Relaxed crystal structures

Ca2Cu3TaO6 (C2/m), relaxed in r2SCAN:
{"group": "C2/m", "cell": {"a": 5.853, "b": 10.175, "c": 6.059, "beta": 109.16}, "sites": [["Ta", "2a", 0, 0, 0], ["Ca", "4g", 0, 0.3331, 0], ["Cu", "2d", 0, 0.5, 0.5], ["Cu", "4h", 0, 0.144, 0.5], ["O", "4i", 0.3528, 0, 0.1854], ["O", "8j", 0.9174, 0.1449, 0.1837]]}

Ca3Cu2Al2O5S2 (I4/mmm), relaxed in r2SCAN:
{"group": "I4/mmm", "cell": {"a": 3.705, "c": 25.58}, "sites": [["Ca", "2b", 0.5, 0.5, 0], ["Ca", "4e", 0.5, 0.5, 0.1374], ["Al", "4e", 0, 0, 0.0695], ["Cu", "4d", 0, 0.5, 0.25], ["S", "4e", 0, 0, 0.1915], ["O", "2a", 0, 0, 0], ["O", "8g", 0, 0.5, 0.0802]]}

Rb3Ca2SbO6 (C2/m), relaxed in r2SCAN:
{"group": "C2/m", "cell": {"a": 5.917, "b": 10.242, "c": 6.712, "beta": 107.02}, "sites": [["Sb", "2a", 0, 0, 0], ["Ca", "4g", 0, 0.3335, 0], ["Rb", "2d", 0, 0.5, 0.5], ["Rb", "4h", 0, 0.1715, 0.5], ["O", "4i", 0.7702, 0, 0.1769], ["O", "8j", 0.203, 0.1446, 0.1737]]}

Ca2CuAlO4 (P4/mmm), relaxed in r2SCAN:
{"group": "P4/mmm", "cell": {"a": 3.623, "c": 7.675}, "sites": [["Ca", "2g", 0, 0, 0.2879], ["Cu", "1c", 0.5, 0.5, 0], ["Al", "1d", 0.5, 0.5, 0.5], ["O", "2e", 0, 0.5, 0.5], ["O", "2h", 0.5, 0.5, 0.2335]]}

CaCu2TiO4 (P2/c), relaxed in r2SCAN:
{"group": "P2/c", "cell": {"a": 6.015, "b": 6.645, "c": 5.488, "beta": 108.25}, "sites": [["Ti", "2e", 0, 0.1255, 0.25], ["Ca", "2e", 0, 0.6282, 0.25], ["Cu", "2f", 0.5, 0.0924, 0.75], ["Cu", "2f", 0.5, 0.678, 0.75], ["O", "4g", 0.1787, 0.0981, 0.6233], ["O", "4g", 0.187, 0.666, 0.6826]]}

Ca2CuAlO3S (P4/nmm), relaxed in r2SCAN:
{"group": "P4/nmm", "origin": 2, "cell": {"a": 3.682, "c": 15.048}, "sites": [["Cu", "2a", 0.75, 0.25, 0], ["S", "2c", 0.25, 0.25, 0.1003], ["Ca", "2c", 0.25, 0.25, 0.8072], ["Ca", "2c", 0.25, 0.25, 0.5829], ["Al", "2c", 0.25, 0.25, 0.3138], ["O", "4f", 0.75, 0.25, 0.292], ["O", "2c", 0.25, 0.25, 0.433]]}

SrCaCuScO3S (P4/nmm), relaxed in r2SCAN:
{"group": "P4/nmm", "origin": 2, "cell": {"a": 3.993, "c": 14.952}, "sites": [["Cu", "2a", 0.75, 0.25, 0], ["S", "2c", 0.25, 0.25, 0.0901], ["Ca", "2c", 0.25, 0.25, 0.8196], ["Sr", "2c", 0.25, 0.25, 0.5892], ["Sc", "2c", 0.25, 0.25, 0.2934], ["O", "4f", 0.75, 0.25, 0.2719], ["O", "2c", 0.25, 0.25, 0.4281]]}
